Relaxed surfaces of CsC9 (P63/mmc)

Miller indices refer to the conventional cell with roughly a = 7.4 Å, c = 12.0 Å. A slab's termination, or an adsorbate's site, needn't be the most stable one. Unless it was free, the lattice is the bulk crystal's, which may come from another functional.

A (0001) slab (36 C and 4 Cs atoms), relaxed in RPBE with the first 21 atoms held:
40
Lattice="7.499 0 0 -3.7495 6.4943 0 0 0 28.7551" pbc="T T F"
Cs 3.749 2.165 6.936
C 1.252 0.723 10.034
C 3.749 0.722 10.044
C 6.247 0.723 10.034
C 0 1.445 10.034
C 2.501 1.444 10.044
C 4.998 1.444 10.044
C 0 2.888 10.024
C 2.5 2.886 10.044
C 4.999 2.886 10.044
C -1.25 3.608 10.024
C 1.25 3.608 10.024
C 3.749 3.606 10.044
C 3.749 5.049 10.034
C -1.248 5.05 10.024
C 1.248 5.05 10.024
C -2.498 5.772 10.034
C 0 5.773 10.024
C 2.498 5.772 10.034
Cs 0 0 13.128
Cs 0 4.33 13.128
C 1.253 0.724 16.237
C 3.749 0.723 16.23
C 6.246 0.724 16.237
C 0 1.445 16.236
C 2.503 1.445 16.231
C 4.996 1.445 16.231
C 0 2.888 16.241
C 2.501 2.886 16.23
C 4.998 2.886 16.23
C -1.251 3.607 16.24
C 1.251 3.607 16.24
C 3.749 3.604 16.231
C 3.749 5.047 16.237
C -1.248 5.05 16.241
C 1.248 5.05 16.241
C -2.498 5.772 16.236
C 0 5.774 16.24
C 2.498 5.772 16.236
Cs 0 0 19.362

A (0001) slab with O added as an adsorbate (36 C, 4 Cs and 1 O atoms), relaxed in RPBE with the first 21 atoms held:
41
Lattice="7.499 0 0 -3.7495 6.4943 0 0 0 28.7551" pbc="T T F"
Cs 3.749 2.165 6.936
C 1.252 0.723 10.034
C 3.749 0.722 10.044
C 6.247 0.723 10.034
C 0 1.445 10.034
C 2.501 1.444 10.044
C 4.998 1.444 10.044
C 0 2.888 10.024
C 2.5 2.886 10.044
C 4.999 2.886 10.044
C -1.25 3.608 10.024
C 1.25 3.608 10.024
C 3.749 3.606 10.044
C 3.749 5.049 10.034
C -1.248 5.05 10.024
C 1.248 5.05 10.024
C -2.498 5.772 10.034
C 0 5.773 10.024
C 2.498 5.772 10.034
Cs 0 0 13.128
Cs 0 4.33 13.128
C -1.276 3.621 16.144
C -1.272 5.064 16.139
C -2.521 5.785 16.113
C -0.024 5.789 16.144
C 1.239 0.739 16.156
C 3.719 0.738 16.172
C 6.221 0.738 16.165
C -0.025 1.459 16.17
C 4.974 1.458 16.177
C -0.021 2.909 16.183
C 4.97 2.905 16.172
C 1.219 5.058 16.183
C 3.729 5.052 16.156
C 2.473 5.787 16.17
C 2.479 1.441 16.251
C 1.209 3.631 16.262
C 3.741 3.627 16.251
C 2.476 2.9 16.723
O 2.468 2.904 18.124
Cs -3.514 6.358 19.125

A (0001) slab (36 C and 4 Cs atoms), relaxed in RPBE with the first 21 atoms held:
40
Lattice="7.499 0 0 -3.7495 6.4943 0 0 0 28.7551" pbc="T T F"
Cs 3.749 2.165 6.936
C 1.252 0.723 10.034
C 3.749 0.722 10.044
C 6.247 0.723 10.034
C 0 1.445 10.034
C 2.501 1.444 10.044
C 4.998 1.444 10.044
C 0 2.888 10.024
C 2.5 2.886 10.044
C 4.999 2.886 10.044
C -1.25 3.608 10.024
C 1.25 3.608 10.024
C 3.749 3.606 10.044
C 3.749 5.049 10.034
C -1.248 5.05 10.024
C 1.248 5.05 10.024
C -2.498 5.772 10.034
C 0 5.773 10.024
C 2.498 5.772 10.034
Cs 0 0 13.128
Cs 0 4.33 13.128
C 1.249 0.726 16.245
C 3.745 0.726 16.237
C 2.498 1.448 16.239
C 4.992 1.447 16.241
C 2.496 2.888 16.24
C 4.993 2.888 16.237
C -1.256 3.609 16.248
C 1.247 3.61 16.249
C 3.745 3.607 16.239
C 3.745 5.05 16.245
C -1.252 5.052 16.247
C -2.503 5.774 16.24
C -0.004 5.777 16.248
C 6.242 0.726 16.256
C -0.005 1.447 16.251
C -0.004 2.891 16.251
C 1.244 5.053 16.251
C 2.494 5.775 16.251
Cs -3.552 6.38 19.38
